Relaxed structures from a DFT study of an O vacancy near the interface of nitrided SiO2 on the polar faces of 4H-SiC

They can include metastable forms and reference structures, such as a clean host or a free molecule. Learned potentials proposed many of the starting structures, and made any amorphous part.

A periodic cell (C83H3N13O61Si122), relaxed in HSE06:
282
Lattice="11.0972 0 0 -0.4268 11.089 0 -0.4669 -0.38 26.8402" pbc="T T T"
C 7.996 0.711 0.562
C 2.034 2.066 0.733
C 3.291 7.293 0.707
C 0.205 7.951 0.694
C 10.135 2.947 0.822
C 6.34 6.518 0.764
C 1.218 5.064 0.887
N 8.376 8.791 0.911
N 5.409 9.57 0.893
N 10.547 10.975 0.922
N 5.01 1.38 0.951
N 7.098 3.611 0.999
N 4.197 4.287 0.999
N 9.249 5.827 1.032
N 2.453 10.253 0.966
Si 9.735 1.14 1.33
Si 5.03 7.857 1.303
Si 1.994 8.553 1.347
Si 10.048 9.292 1.317
Si 7.107 10.013 1.275
Si 1.581 0.328 1.38
Si 6.685 1.906 1.374
Si 3.763 2.592 1.387
Si 0.77 3.337 1.447
Si 2.949 5.52 1.447
Si 8.048 7.08 1.423
Si 4.142 10.761 1.387
Si 8.777 4.14 1.456
Si 5.845 4.781 1.458
Si -0.159 6.253 1.485
C 9.686 1.137 3.231
C 4.995 7.775 3.215
C 1.993 8.498 3.243
C 10.127 9.241 3.226
C 7.131 10.033 3.201
C 1.58 0.381 3.267
C 6.713 1.858 3.261
C 3.715 2.593 3.278
C 0.749 3.336 3.311
C 8.833 4.09 3.319
C 5.858 4.831 3.321
C 2.884 5.566 3.312
C -0.119 6.29 3.334
C 7.979 7.06 3.295
C 4.144 10.735 3.27
Si 6.278 0.142 3.894
Si 3.288 0.871 3.907
Si 0.301 1.607 3.899
Si 8.409 2.355 3.905
Si 5.429 3.091 3.913
Si 2.456 3.831 3.928
Si 10.549 4.563 3.936
Si 7.558 5.331 3.937
Si 4.585 6.065 3.92
Si 1.592 6.789 3.921
Si 9.69 7.541 3.918
Si 6.7 8.301 3.874
Si 3.71 9.007 3.877
Si 0.723 9.74 3.886
Si 8.839 10.489 3.859
C 6.276 0.138 5.792
C 3.29 0.873 5.797
C 0.3 1.607 5.788
C 8.412 2.351 5.795
C 5.433 3.093 5.799
C 2.448 3.834 5.808
C 10.549 4.569 5.813
C 7.558 5.325 5.814
C 4.581 6.063 5.804
C 1.587 6.791 5.808
C 9.688 7.538 5.802
C 6.695 8.284 5.78
C 3.711 9.003 5.782
C 0.727 9.736 5.781
C 8.836 10.48 5.763
Si 1.581 0.37 6.404
Si 9.689 1.109 6.4
Si 6.707 1.86 6.423
Si 3.728 2.6 6.418
Si 0.735 3.334 6.415
Si 8.833 4.084 6.414
Si 5.852 4.823 6.428
Si 2.876 5.563 6.421
Si -0.129 6.304 6.416
Si 7.979 7.05 6.425
Si 4.995 7.784 6.423
Si 2.007 8.513 6.426
Si 10.117 9.259 6.416
Si 7.129 9.999 6.412
Si 4.141 10.729 6.418
C 1.582 0.364 8.282
C 9.688 1.103 8.278
C 6.705 1.862 8.312
C 3.733 2.603 8.294
C 0.734 3.335 8.296
C 8.826 4.087 8.285
C 5.848 4.82 8.315
C 2.877 5.561 8.297
C -0.135 6.307 8.291
C 7.98 7.044 8.316
C 4.992 7.776 8.312
C 2.004 8.51 8.322
C 10.118 9.26 8.308
C 7.126 9.994 8.305
C 4.138 10.726 8.313
Si -0.119 -0.106 8.937
Si 7.985 0.629 8.938
Si 4.997 1.366 8.941
Si 2.034 2.077 8.888
Si 10.09 2.836 8.87
Si 7.13 3.591 8.941
Si 4.144 4.326 8.95
Si 1.162 5.095 8.89
Si 9.266 5.802 8.936
Si 6.271 6.545 8.945
Si 8.411 8.771 8.941
Si 5.418 9.494 8.945
Si 3.287 7.278 8.954
Si 0.29 8.02 8.951
Si 2.427 10.234 8.952
C 2.045 2.066 10.747
C 10.08 2.832 10.719
C 1.163 5.105 10.748
C -0.114 -0.097 10.84
C 7.984 0.632 10.834
C 4.991 1.366 10.834
C 7.136 3.595 10.835
C 9.268 5.794 10.838
C 6.274 6.542 10.839
C 8.411 8.777 10.832
C 5.409 9.481 10.841
C 4.146 4.327 10.856
C 3.277 7.267 10.857
C 0.275 8.014 10.856
C 2.418 10.227 10.859
Si 0.729 3.332 11.142
Si 9.704 1.141 11.443
Si 6.697 1.873 11.446
Si 8.862 4.057 11.448
Si 7.989 7.045 11.436
Si 7.114 9.997 11.449
Si 1.586 0.393 11.498
Si 3.704 2.601 11.461
Si 5.863 4.82 11.482
Si 2.842 5.538 11.485
Si -0.124 6.272 11.485
Si 4.984 7.747 11.486
Si 1.982 8.491 11.476
Si 10.115 9.278 11.472
Si 4.134 10.724 11.452
C 0.728 3.324 12.866
C 9.72 1.165 13.346
C 6.678 1.884 13.317
C 7.998 7.056 13.3
C 7.1 10.006 13.331
C 4.126 10.71 13.336
C 3.686 2.615 13.369
C 8.897 4.037 13.374
C 5.904 4.831 13.397
C 2.82 5.497 13.418
C -0.134 6.245 13.433
C 4.966 7.715 13.403
C 1.965 8.477 13.357
C 10.11 9.309 13.378
C 1.586 0.414 13.48
Si 6.24 0.158 13.931
Si 0.355 1.836 13.89
Si 2.206 3.733 13.879
Si -0.377 4.376 13.896
Si 7.663 5.331 13.93
Si 3.682 8.978 13.907
Si 8.794 10.543 13.941
Si 3.327 0.889 13.99
Si 8.399 2.342 13.955
Si 5.418 3.13 14.002
Si 9.679 7.58 13.951
Si 6.694 8.26 13.96
Si 4.544 5.957 14.05
Si 1.56 6.724 14.067
Si 0.72 9.738 14.053
C 0.734 3.297 15.179
H 6.706 8.257 15.44
O 7.956 5.463 15.543
O 3.497 8.931 15.527
O 3.62 0.981 15.612
O 8.367 2.139 15.598
O 8.522 10.7 15.573
N 6.261 0.398 15.669
O 4.53 5.668 15.689
N 9.524 7.781 15.662
N 5.374 3.114 15.772
N 1.625 6.783 15.841
N 0.757 9.419 15.792
Si 7.881 0.693 16.199
Si 5.035 1.467 16.28
H 0.72 3.269 16.266
Si 2.143 8.419 16.254
Si 8.994 6.334 16.429
O 10.358 5.45 16.704
Si -0.591 8.781 16.684
Si 5.011 4.52 16.755
Si 0.615 6.26 17.17
O 6.065 5.298 17.736
O 8.225 6.807 17.736
O 0.04 7.686 17.716
O 7.801 0.672 17.782
O 2.613 8.375 17.774
O 9.863 9.74 17.803
O 4.849 1.475 17.896
O 3.94 3.92 17.86
Si 6.862 6.471 18.523
O 1.172 5.674 18.599
Si 3.933 2.547 18.732
O 6.018 7.857 18.661
O 2.419 1.993 18.869
O 0.087 0.749 18.959
O 1.872 10.429 19.165
Si 9.948 10.448 19.247
Si 7.471 0.133 19.277
Si 2.467 8.928 19.263
Si 1.616 0.767 19.515
Si 5.604 9.12 19.628
O 8.436 10.542 19.729
O 3.983 9.124 19.804
O 7.434 5.937 19.936
Si 0.705 6.415 20.008
O 7.387 1.534 20.123
O 10.158 6.197 20.11
O 1.504 7.867 20.058
O 4.512 2.666 20.225
O 8.835 3.833 20.646
O -0.407 9.837 20.597
Si 8.799 5.476 20.686
O 1.494 0.841 21.141
O 6.135 8.676 21.084
Si 7.883 2.636 21.22
O 1.207 5.716 21.385
Si 5.097 2.544 21.721
O 6.512 3.327 21.764
Si 0.228 10.709 21.834
O 5.439 1.023 22.185
O 8.601 5.922 22.221
O 7.67 10.439 22.197
O 8.644 1.874 22.441
Si 6.645 9.24 22.484
O 10.566 0.158 22.768
O 4.011 3.086 22.768
O 1.258 9.935 22.818
Si 9.003 0.395 23.005
Si 1.313 5.792 22.989
O 7.384 8.07 23.25
Si 7.756 6.529 23.436
O 5.425 9.815 23.37
O 1.859 4.368 23.489
O 2.369 6.916 23.459
Si 5.315 0.225 23.589
O 6.408 5.67 23.685
O -0.063 6.125 23.755
O 3.755 0.184 23.917
Si 3.195 3.66 24.025
Si 2.039 10.357 24.181
O 8.653 0.085 24.573
O 4.6 7.316 24.695
O 6.155 0.912 24.811
O 4.196 4.686 24.77
Si 5.303 5.858 24.836
O 8.655 6.551 24.762
Si 3.004 7.52 24.804
O 2.548 9.043 24.944
O 1.52 0.149 25.141
O 2.641 2.553 25.067
Si 10.135 6.067 25.098
O -0.046 2.184 25.236
O 8.277 2.408 25.377
Si 7.619 0.903 25.531
O 9.989 4.494 25.491
Si 1.43 1.669 25.695
Si 9.745 2.936 25.848
O 2.554 6.708 26.144
O -0.304 7.157 26.139
O 6.111 5.865 26.227
H 0.791 4.69 26.638

A periodic cell (C83H3N13O61Si122, charge -1, net moment 1 μB), relaxed in HSE06:
282
Lattice="11.0972 0 0 -0.4268 11.089 0 -0.4669 -0.38 26.8402" pbc="T T T"
C 7.988 0.695 0.572
C 2.037 2.064 0.725
C 3.289 7.294 0.71
C 0.204 7.941 0.694
C 10.131 2.94 0.819
C 6.342 6.516 0.77
C 1.213 5.058 0.883
N 8.374 8.783 0.922
N 5.408 9.564 0.902
N 10.546 10.968 0.925
N 5.009 1.374 0.956
N 7.095 3.604 1.004
N 4.195 4.282 1.003
N 9.245 5.821 1.043
N 2.451 10.246 0.97
Si 9.73 1.132 1.327
Si 5.029 7.851 1.307
Si 10.048 9.285 1.317
Si 7.105 10.006 1.282
Si 1.58 0.325 1.373
Si 6.685 1.897 1.374
Si 3.761 2.586 1.386
Si 0.767 3.329 1.44
Si 2.946 5.516 1.442
Si 8.046 7.074 1.432
Si 1.992 8.547 1.354
Si 4.141 10.755 1.388
Si 8.776 4.132 1.456
Si 5.844 4.776 1.458
Si -0.162 6.247 1.485
C 9.685 1.129 3.232
C 4.994 7.768 3.221
C 1.991 8.493 3.249
C 10.127 9.234 3.229
C 7.13 10.024 3.209
C 1.58 0.376 3.265
C 6.711 1.851 3.265
C 3.714 2.587 3.28
C 0.748 3.329 3.308
C 8.832 4.082 3.322
C 5.857 4.825 3.324
C 2.882 5.561 3.311
C -0.119 6.283 3.337
C 7.979 7.053 3.304
C 4.142 10.728 3.273
Si 6.277 0.135 3.898
Si 3.287 0.865 3.909
Si 0.301 1.6 3.899
Si 8.408 2.347 3.908
Si 5.428 3.084 3.916
Si 2.454 3.825 3.928
Si 10.549 4.555 3.938
Si 7.558 5.323 3.941
Si 4.583 6.058 3.923
Si 1.591 6.782 3.925
Si 9.69 7.533 3.923
Si 6.699 8.293 3.881
Si 3.71 9 3.881
Si 0.723 9.735 3.888
Si 8.839 10.482 3.862
C 6.276 0.13 5.796
C 3.29 0.866 5.801
C 0.3 1.6 5.79
C 8.412 2.343 5.798
C 5.433 3.086 5.802
C 2.448 3.827 5.809
C 10.549 4.561 5.815
C 7.557 5.317 5.819
C 4.58 6.055 5.808
C 1.588 6.783 5.812
C 9.688 7.53 5.807
C 6.694 8.275 5.786
C 3.711 8.995 5.787
C 0.727 9.729 5.785
C 8.836 10.472 5.767
Si 1.581 0.362 6.408
Si 9.69 1.101 6.404
Si 6.707 1.851 6.428
Si 3.728 2.593 6.422
Si 0.736 3.327 6.419
Si 8.833 4.076 6.418
Si 5.852 4.816 6.434
Si 2.876 5.555 6.427
Si -0.128 6.296 6.422
Si 7.979 7.042 6.431
Si 4.994 7.776 6.43
Si 2.007 8.505 6.433
Si 10.118 9.251 6.422
Si 7.129 9.991 6.418
Si 4.141 10.721 6.423
C 1.583 0.355 8.285
C 9.689 1.094 8.28
C 6.706 1.853 8.314
C 3.733 2.594 8.297
C 0.736 3.328 8.298
C 8.827 4.079 8.288
C 5.847 4.811 8.319
C 2.878 5.553 8.303
C -0.134 6.299 8.296
C 7.981 7.035 8.321
C 4.992 7.767 8.319
C 2.005 8.501 8.329
C 10.119 9.251 8.313
C 7.127 9.985 8.309
C 4.139 10.717 8.317
Si -0.117 -0.115 8.944
Si 7.986 0.619 8.942
Si 4.997 1.356 8.946
Si 2.034 2.069 8.893
Si 10.092 2.827 8.874
Si 7.131 3.583 8.946
Si 1.164 5.087 8.9
Si 9.268 5.794 8.944
Si 8.412 8.762 8.949
Si 4.144 4.317 8.959
Si 6.272 6.536 8.955
Si 3.287 7.269 8.966
Si 0.291 8.012 8.961
Si 5.42 9.484 8.955
Si 2.429 10.226 8.962
C 2.043 2.056 10.749
C 10.084 2.823 10.719
C -0.111 -0.108 10.844
C 7.987 0.621 10.834
C 4.991 1.354 10.835
C 7.138 3.585 10.835
C 1.165 5.098 10.758
C 9.272 5.787 10.843
C 6.275 6.532 10.846
C 8.413 8.768 10.837
C 5.412 9.47 10.85
C 4.146 4.317 10.864
C 3.279 7.258 10.868
C 0.276 8.006 10.865
C 2.421 10.218 10.867
Si 0.731 3.323 11.15
Si 9.707 1.131 11.447
Si 6.699 1.859 11.448
Si 7.991 7.037 11.446
Si 1.587 0.384 11.509
Si 3.702 2.587 11.467
Si 8.865 4.048 11.45
Si 5.866 4.808 11.492
Si 2.845 5.529 11.505
Si -0.122 6.265 11.503
Si 4.986 7.737 11.504
Si 1.983 8.483 11.492
Si 10.115 9.27 11.487
Si 7.117 9.987 11.462
Si 4.139 10.714 11.466
C 0.731 3.317 12.872
C 9.723 1.157 13.34
C 6.681 1.867 13.309
C 7.999 7.047 13.305
C 7.105 9.995 13.34
C 4.135 10.697 13.346
C 3.682 2.596 13.366
C 8.902 4.029 13.363
C 5.908 4.813 13.4
C 2.826 5.489 13.442
C 4.968 7.704 13.42
C 1.965 8.471 13.368
C 10.107 9.302 13.389
C 1.587 0.404 13.484
C -0.129 6.24 13.452
Si 0.354 1.827 13.894
Si 8.399 2.335 13.946
Si 2.208 3.721 13.89
Si -0.377 4.369 13.905
Si 7.672 5.319 13.933
Si 3.681 8.968 13.928
Si 6.252 0.147 13.956
Si 3.33 0.871 14.001
Si 5.417 3.103 13.993
Si 9.675 7.575 13.976
Si 6.698 8.252 13.976
Si 8.794 10.543 13.96
Si 4.558 5.941 14.076
Si 1.566 6.724 14.099
Si 0.715 9.73 14.069
C 0.731 3.283 15.185
O 7.992 5.452 15.53
H 6.711 8.249 15.454
O 3.484 8.932 15.543
O 3.623 0.939 15.62
O 8.372 2.157 15.575
O 8.533 10.723 15.582
N 6.286 0.388 15.687
N 5.352 3.061 15.738
O 4.579 5.645 15.71
N 9.508 7.784 15.683
N 0.74 9.426 15.803
N 1.634 6.801 15.868
Si 7.903 0.725 16.245
Si 5.039 1.43 16.296
H 0.715 3.254 16.272
Si 2.133 8.446 16.298
Si 8.987 6.332 16.458
Si 5.038 4.444 16.739
O 10.366 5.461 16.722
Si -0.614 8.797 16.709
Si 0.616 6.276 17.196
O 6.233 4.997 17.672
O 8.176 6.773 17.747
O 0.033 7.702 17.726
O 7.878 0.818 17.806
O 3.929 3.919 17.838
O 2.582 8.463 17.815
O 9.819 9.746 17.817
O 4.861 1.495 17.902
Si 6.881 6.204 18.547
O 1.19 5.691 18.613
Si 4.008 2.585 18.775
O 5.812 7.351 18.802
O 0.251 0.703 18.882
O 2.519 2.018 19.025
Si 9.962 10.513 19.237
Si 7.484 0.376 19.378
Si 2.539 8.904 19.36
O 2.061 10.454 19.365
Si 5.634 8.888 19.494
Si 1.707 0.759 19.595
O 8.507 10.768 19.773
O 7.566 5.617 19.882
Si 0.742 6.431 20.032
O 4.016 8.852 19.952
O 7.74 1.888 20.101
O 10.208 6.273 20.137
O 1.493 7.878 20.092
O 4.69 2.819 20.214
O -0.385 9.843 20.566
Si 8.897 5.543 20.782
O 6.318 8.557 20.984
O 9.121 3.966 21.101
O 1.428 0.874 21.201
Si 8.062 2.761 21.391
O 1.243 5.701 21.399
Si 5.22 2.659 21.731
Si 0.211 10.682 21.834
O 6.64 3.411 21.898
O 5.495 1.124 22.165
O 8.569 6.286 22.171
O 7.598 10.494 22.218
Si 6.594 9.25 22.378
O 8.699 1.877 22.61
O 10.548 0.043 22.807
O 4.075 3.169 22.752
O 1.271 9.919 22.806
Si 9.001 0.353 23.048
Si 1.328 5.793 22.999
O 5.271 9.811 23.13
O 7.263 8.216 23.401
Si 5.305 0.231 23.491
O 1.895 4.386 23.518
Si 7.727 6.694 23.456
O 2.351 6.943 23.483
O 6.433 5.741 23.691
O -0.066 6.089 23.757
O 3.746 0.248 23.853
Si 3.242 3.681 24.022
Si 2.061 10.386 24.142
O 8.691 0.022 24.629
O 4.6 7.335 24.731
O 6.172 0.792 24.773
O 4.232 4.702 24.799
Si 5.325 5.888 24.84
O 8.664 6.623 24.761
Si 3.007 7.556 24.81
O 2.592 9.093 24.937
O 1.539 0.17 25.119
O 2.673 2.569 25.065
Si 10.117 6.066 25.087
O -0.033 2.214 25.239
O 8.259 2.362 25.398
Si 7.617 0.844 25.523
O 9.922 4.494 25.489
Si 1.449 1.686 25.674
Si 9.725 2.925 25.835
O 2.536 6.747 26.149
O -0.297 7.133 26.146
O 6.137 5.883 26.236
H 0.78 4.687 26.633

A periodic cell (C83H3N13O61Si122, charge -2), relaxed in HSE06:
282
Lattice="11.0972 0 0 -0.4268 11.089 0 -0.4669 -0.38 26.8402" pbc="T T T"
C 8.005 0.705 0.57
C 2.035 2.065 0.746
C 3.302 7.29 0.723
C 0.212 7.948 0.711
C 10.14 2.951 0.834
C 6.347 6.521 0.781
C 1.225 5.059 0.897
N 8.378 8.795 0.923
N 5.411 9.565 0.891
N 10.552 10.972 0.935
N 5.015 1.386 0.954
N 7.096 3.609 1.002
N 4.2 4.289 1.011
N 9.257 5.825 1.036
N 2.459 10.25 0.973
Si 9.735 1.149 1.345
Si 5.035 7.86 1.318
Si 10.053 9.289 1.334
Si 7.103 10.021 1.288
Si 1.585 0.324 1.401
Si 6.699 1.897 1.396
Si 3.768 2.589 1.401
Si 8.058 7.083 1.439
Si 2.002 8.548 1.365
Si 4.156 10.764 1.407
Si 0.771 3.337 1.46
Si 8.781 4.129 1.477
Si 5.853 4.781 1.471
Si 2.951 5.522 1.464
Si -0.151 6.247 1.504
C 9.691 1.134 3.244
C 5.002 7.776 3.229
C 10.135 9.236 3.236
C 7.14 10.036 3.213
C 1.589 0.383 3.279
C 6.718 1.861 3.278
C 3.721 2.592 3.289
C 0.756 3.334 3.325
C 8.84 4.089 3.336
C 5.866 4.832 3.331
C 2.89 5.567 3.327
C 7.982 7.058 3.306
C 2.001 8.498 3.258
C 4.154 10.734 3.285
C -0.113 6.29 3.351
Si 6.287 0.144 3.892
Si 3.299 0.868 3.911
Si 0.31 1.597 3.909
Si 8.417 2.355 3.901
Si 5.438 3.092 3.923
Si 2.468 3.829 3.938
Si 10.553 4.565 3.942
Si 7.569 5.33 3.943
Si 4.595 6.062 3.929
Si 1.597 6.789 3.921
Si 9.694 7.538 3.925
Si 6.716 8.301 3.883
Si 3.717 9.01 3.883
Si 0.731 9.743 3.894
Si 8.855 10.484 3.872
C 6.296 0.133 5.801
C 3.308 0.87 5.809
C 0.319 1.605 5.801
C 8.432 2.346 5.803
C 5.45 3.09 5.812
C 2.466 3.831 5.821
C 10.567 4.564 5.824
C 7.575 5.321 5.826
C 4.598 6.061 5.816
C 1.605 6.787 5.817
C 9.705 7.534 5.815
C 6.713 8.28 5.791
C 3.729 8.999 5.794
C 0.745 9.732 5.793
C 8.856 10.477 5.777
Si 1.597 0.367 6.411
Si 9.708 1.106 6.408
Si 6.726 1.855 6.427
Si 3.745 2.597 6.426
Si 0.753 3.331 6.422
Si 8.85 4.079 6.418
Si 5.868 4.821 6.436
Si 2.893 5.56 6.428
Si -0.113 6.3 6.421
Si 7.995 7.048 6.432
Si 5.013 7.781 6.43
Si 2.024 8.509 6.431
Si 10.133 9.256 6.425
Si 7.148 9.994 6.418
Si 4.159 10.726 6.423
C 1.595 0.363 8.296
C 9.7 1.101 8.293
C 6.719 1.86 8.322
C 3.745 2.601 8.308
C 0.747 3.334 8.31
C 8.84 4.084 8.296
C 5.861 4.818 8.329
C 2.89 5.559 8.311
C -0.121 6.305 8.303
C 7.993 7.041 8.33
C 5.005 7.775 8.326
C 2.017 8.508 8.332
C 10.131 9.258 8.323
C 7.139 9.992 8.318
C 4.152 10.724 8.325
Si -0.106 -0.107 8.947
Si 7.996 0.626 8.947
Si 5.011 1.363 8.948
Si 2.046 2.077 8.899
Si 10.104 2.834 8.882
Si 7.143 3.589 8.948
Si 1.175 5.092 8.902
Si 9.279 5.8 8.944
Si 8.424 8.769 8.949
Si 4.156 4.324 8.959
Si 6.284 6.543 8.954
Si 3.3 7.278 8.965
Si 0.303 8.019 8.959
Si 5.432 9.493 8.956
Si 2.44 10.231 8.959
C 10.092 2.833 10.736
C 7.994 0.63 10.845
C 5.003 1.365 10.844
C 2.053 2.067 10.761
C 7.146 3.595 10.845
C 1.172 5.103 10.766
C 9.279 5.793 10.849
C 8.42 8.777 10.846
C -0.103 -0.097 10.856
C 4.156 4.326 10.871
C 6.284 6.542 10.853
C 3.289 7.266 10.869
C 0.286 8.015 10.867
C 5.419 9.481 10.857
C 2.428 10.223 10.869
Si 0.739 3.331 11.158
Si 8.002 7.043 11.445
Si 1.603 0.394 11.509
Si 9.711 1.144 11.453
Si 6.711 1.871 11.453
Si 3.713 2.595 11.471
Si 8.873 4.054 11.459
Si 5.876 4.818 11.488
Si 2.849 5.539 11.496
Si -0.111 6.272 11.495
Si 4.992 7.749 11.494
Si 1.993 8.487 11.485
Si 10.127 9.276 11.48
Si 7.123 9.997 11.456
Si 4.142 10.724 11.461
C 0.742 3.317 12.884
C 6.689 1.881 13.329
C 8.01 7.054 13.314
C 7.114 10.003 13.344
C 9.732 1.162 13.359
C 3.698 2.612 13.382
C 8.91 4.036 13.39
C 5.916 4.827 13.41
C 2.833 5.493 13.433
C -0.122 6.241 13.447
C 4.979 7.709 13.417
C 1.976 8.475 13.374
C 10.123 9.307 13.393
C 4.139 10.704 13.351
C 1.6 0.413 13.492
Si 6.25 0.153 13.934
Si 0.366 1.825 13.91
Si 2.223 3.73 13.897
Si -0.365 4.373 13.906
Si 7.674 5.328 13.935
Si 3.696 8.974 13.912
Si 3.339 0.885 13.988
Si 8.411 2.34 13.955
Si 5.427 3.126 14.005
Si 9.693 7.577 13.952
Si 6.707 8.257 13.968
Si 8.81 10.541 13.951
Si 4.557 5.954 14.059
Si 1.571 6.719 14.067
Si 0.732 9.741 14.06
C 0.747 3.292 15.197
H 6.721 8.254 15.45
O 3.515 8.918 15.54
O 3.628 0.976 15.62
O 8.376 2.139 15.607
O 7.96 5.461 15.558
O 8.531 10.695 15.588
N 6.272 0.392 15.681
O 4.547 5.671 15.707
N 9.543 7.774 15.674
N 5.386 3.11 15.784
N 0.774 9.416 15.807
N 1.631 6.776 15.855
Si 7.891 0.694 16.199
Si 5.043 1.461 16.279
H 0.732 3.267 16.285
Si 2.156 8.41 16.255
Si 9.001 6.332 16.434
O 10.359 5.447 16.739
Si -0.573 8.774 16.69
Si 5.021 4.515 16.759
Si 0.622 6.258 17.18
O 8.229 6.811 17.743
O 0.051 7.684 17.735
O 7.815 0.678 17.786
O 6.071 5.29 17.756
O 2.623 8.368 17.782
O 9.877 9.732 17.814
O 4.857 1.466 17.901
O 3.952 3.916 17.874
Si 6.868 6.471 18.528
O 1.179 5.673 18.615
Si 3.942 2.538 18.734
O 6.018 7.856 18.672
O 2.424 1.988 18.867
O 0.088 0.75 18.966
O 1.872 10.426 19.167
Si 7.478 0.133 19.274
Si 2.471 8.927 19.265
Si 9.953 10.445 19.252
Si 1.619 0.766 19.517
Si 5.608 9.124 19.633
O 8.438 10.533 19.728
O 3.986 9.131 19.809
O 7.439 5.946 19.947
Si 0.707 6.417 20.019
O 7.392 1.529 20.127
O 10.159 6.199 20.12
O 1.51 7.869 20.068
O 4.511 2.646 20.233
O 8.832 3.829 20.641
O -0.402 9.842 20.606
Si 8.801 5.474 20.696
O 1.5 0.846 21.141
O 6.139 8.687 21.089
Si 7.882 2.633 21.224
O 1.204 5.723 21.398
Si 5.097 2.535 21.732
O 6.509 3.328 21.758
Si 0.233 10.718 21.844
O 5.456 1.02 22.197
O 8.603 5.9 22.234
O 7.687 10.437 22.2
O 8.642 1.875 22.444
Si 6.659 9.241 22.492
O 10.57 0.176 22.767
O 4.007 3.079 22.771
O 1.266 9.946 22.823
Si 9.005 0.4 23.022
Si 1.309 5.795 23.008
O 7.405 8.06 23.232
O 5.443 9.815 23.379
O 1.865 4.368 23.483
Si 7.763 6.519 23.451
O 2.36 6.923 23.468
Si 5.333 0.226 23.609
O 6.411 5.668 23.692
O -0.069 6.121 23.766
O 3.769 0.183 23.912
Si 3.194 3.656 24.036
Si 2.049 10.366 24.192
O 8.654 0.076 24.578
O 4.601 7.312 24.663
O 6.175 0.913 24.817
O 4.202 4.684 24.762
Si 5.304 5.86 24.848
O 8.661 6.55 24.771
Si 3.008 7.52 24.816
O 2.561 9.047 24.937
O 1.527 0.157 25.138
O 2.637 2.549 25.065
Si 10.139 6.061 25.125
O -0.044 2.175 25.232
O 8.294 2.399 25.375
O 9.993 4.484 25.483
Si 7.636 0.898 25.566
Si 1.428 1.67 25.723
Si 9.756 2.93 25.874
O 2.568 6.712 26.149
O -0.297 7.156 26.147
O 6.105 5.881 26.232
H 0.802 4.687 26.648
